Relaxed structures: Fm-3m SrTe(100) on Fm-3m BaSe(100)

5 cells of SrTe(100) on 5 of BaSe(100), with [03-1] along [01-3]; the film is strained by −1.1% and −1.1% in the plane and +0.5% along its normal. The learned potential PET-MAD placed the film on the substrate, for up to three pairs of terminations. DFT then relaxed up to 6 Å on each side of the interface, with the rest of the substrate held and the rest of the film rigid, and the same atoms of each slab alone.

The interface (30 Ba, 30 Se, 30 Sr and 30 Te atoms), relaxed in r2SCAN+rVV10:
120
Lattice="4.6734 9.3468 0 -9.3468 4.6734 0 0 0 50.4" pbc="T T F"
Se 0.002 0.005 6.815
Ba -2.334 2.34 6.837
Se -4.672 4.679 6.815
Se 0.002 4.679 6.815
Ba -7.008 7.014 6.837
Ba -2.334 7.014 6.837
Ba 2.339 7.014 6.837
Se -4.672 9.352 6.815
Se 0.002 9.352 6.815
Ba -2.334 11.687 6.837
Ba 0.003 0.005 10.067
Se -2.335 2.343 10.072
Ba -4.67 4.679 10.067
Ba 0.003 4.679 10.067
Se -7.008 7.017 10.072
Se -2.335 7.017 10.072
Se 2.338 7.017 10.072
Ba -4.67 9.352 10.067
Ba 0.003 9.352 10.067
Se -2.335 11.69 10.072
Se 0 0 13.387
Ba -2.337 2.337 13.387
Se -4.673 4.673 13.387
Se 0 4.673 13.387
Ba -7.01 7.01 13.387
Ba -2.337 7.01 13.387
Ba 2.337 7.01 13.387
Se -4.673 9.347 13.387
Se 0 9.347 13.387
Ba -2.337 11.684 13.387
Ba 0 0 16.692
Se -2.337 2.337 16.692
Ba -4.673 4.673 16.692
Ba 0 4.673 16.692
Se -7.01 7.01 16.692
Se -2.337 7.01 16.692
Se 2.337 7.01 16.692
Ba -4.673 9.347 16.692
Ba 0 9.347 16.692
Se -2.337 11.684 16.692
Se 0 0.024 20.026
Ba -2.375 2.331 20.027
Se -4.677 4.69 20.002
Se 0.008 4.653 20.03
Ba -7 6.991 20.01
Ba -2.335 7.024 20.002
Ba 2.342 7.027 20.027
Se -4.711 9.336 19.99
Se 0.012 9.334 19.959
Ba -2.334 11.664 19.975
Se -2.352 11.593 23.132
Ba -0.03 4.595 23.215
Se -2.291 7.037 23.235
Ba -4.734 9.382 23.241
Se -2.464 2.368 23.331
Ba -9.282 4.672 23.27
Ba -4.659 4.705 23.272
Se 2.38 7.075 23.33
Ba -0.009 9.312 23.251
Se -6.986 6.967 23.411
Sr -6.699 6.478 26.736
Te -0.555 2.243 26.782
Sr -3.792 2.674 26.827
Te -3.433 5.923 26.824
Te -6.167 9.691 26.817
Te -2.487 12.574 26.823
Sr 3.562 8.231 26.937
Te 0.321 8.787 26.853
Sr -2.895 9.254 26.958
Sr -0.157 5.547 27.071
Sr -2.452 12.54 30.144
Sr -0.578 2.214 30.15
Te -3.849 2.691 30.168
Te -0.132 5.511 30.238
Sr -3.44 5.955 30.161
Te -6.677 6.451 30.171
Te 3.597 8.291 30.195
Sr 0.34 8.796 30.203
Te -2.922 9.242 30.201
Sr -6.189 9.684 30.177
Te -0.6 2.23 33.517
Sr -3.872 2.697 33.517
Sr -0.133 5.501 33.517
Te -3.404 5.969 33.517
Sr -6.676 6.436 33.517
Sr 3.606 8.305 33.517
Te 0.334 8.773 33.517
Sr -2.937 9.24 33.517
Te -6.208 9.707 33.517
Te -2.47 12.511 33.517
Sr -0.6 2.23 36.874
Te -3.872 2.697 36.874
Te -0.133 5.501 36.874
Sr -3.404 5.969 36.874
Te -6.676 6.436 36.874
Te 3.606 8.305 36.874
Sr 0.334 8.773 36.874
Te -2.937 9.24 36.874
Sr -6.208 9.707 36.874
Sr -2.47 12.511 36.874
Te -0.594 2.234 40.188
Sr -3.864 2.7 40.233
Sr -0.126 5.504 40.233
Te -3.398 5.973 40.188
Sr -6.669 6.439 40.233
Sr 3.613 8.308 40.233
Te 0.341 8.777 40.188
Sr -2.93 9.243 40.233
Te -6.202 9.711 40.188
Te -2.463 12.515 40.188
Sr -0.593 2.233 43.453
Sr -3.397 5.972 43.453
Sr 0.341 8.776 43.453
Sr -6.202 9.71 43.453
Sr -2.463 12.514 43.453
Te -3.865 2.702 43.585
Te -0.126 5.506 43.585
Te -6.669 6.441 43.585
Te 3.613 8.31 43.585
Te -2.93 9.245 43.585

The strained slab of Fm-3m SrTe(100) alone (30 Sr and 30 Te atoms), relaxed in r2SCAN+rVV10:
60
Lattice="4.6734 9.3468 0 -9.3468 4.6734 0 0 0 30.24" pbc="T T F"
Te -0.594 2.234 6.731
Te -3.398 5.973 6.731
Te 0.341 8.777 6.731
Te -6.202 9.711 6.731
Te -2.463 12.515 6.731
Sr -3.865 2.7 6.863
Sr -0.127 5.504 6.863
Sr -6.67 6.438 6.863
Sr 3.612 8.308 6.863
Sr -2.931 9.242 6.863
Sr -0.597 2.231 10.083
Te -3.868 2.7 10.127
Te -0.129 5.504 10.127
Sr -3.401 5.97 10.083
Te -6.672 6.438 10.127
Te 3.61 8.308 10.127
Sr 0.338 8.774 10.083
Te -2.933 9.242 10.127
Sr -6.205 9.708 10.083
Sr -2.466 12.512 10.083
Te -0.6 2.23 13.441
Sr -3.872 2.697 13.441
Sr -0.133 5.501 13.441
Te -3.404 5.969 13.441
Sr -6.676 6.436 13.441
Sr 3.606 8.305 13.441
Te 0.334 8.773 13.441
Sr -2.937 9.24 13.441
Te -6.208 9.707 13.441
Te -2.47 12.511 13.441
Sr -0.6 2.23 16.798
Te -3.872 2.697 16.798
Te -0.133 5.501 16.798
Sr -3.404 5.969 16.798
Te -6.676 6.436 16.798
Te 3.606 8.305 16.798
Sr 0.334 8.773 16.798
Te -2.937 9.24 16.798
Sr -6.208 9.707 16.798
Sr -2.47 12.511 16.798
Te -0.594 2.234 20.112
Te -3.398 5.973 20.112
Te 0.341 8.777 20.112
Te -6.202 9.711 20.112
Te -2.463 12.515 20.112
Sr -3.864 2.7 20.157
Sr -0.126 5.504 20.157
Sr -6.669 6.439 20.157
Sr 3.613 8.308 20.157
Sr -2.93 9.243 20.157
Sr -0.593 2.233 23.377
Sr -3.397 5.972 23.377
Sr 0.341 8.776 23.377
Sr -6.202 9.71 23.377
Sr -2.463 12.514 23.377
Te -3.865 2.702 23.509
Te -0.126 5.506 23.509
Te -6.669 6.441 23.509
Te 3.613 8.31 23.509
Te -2.93 9.245 23.509
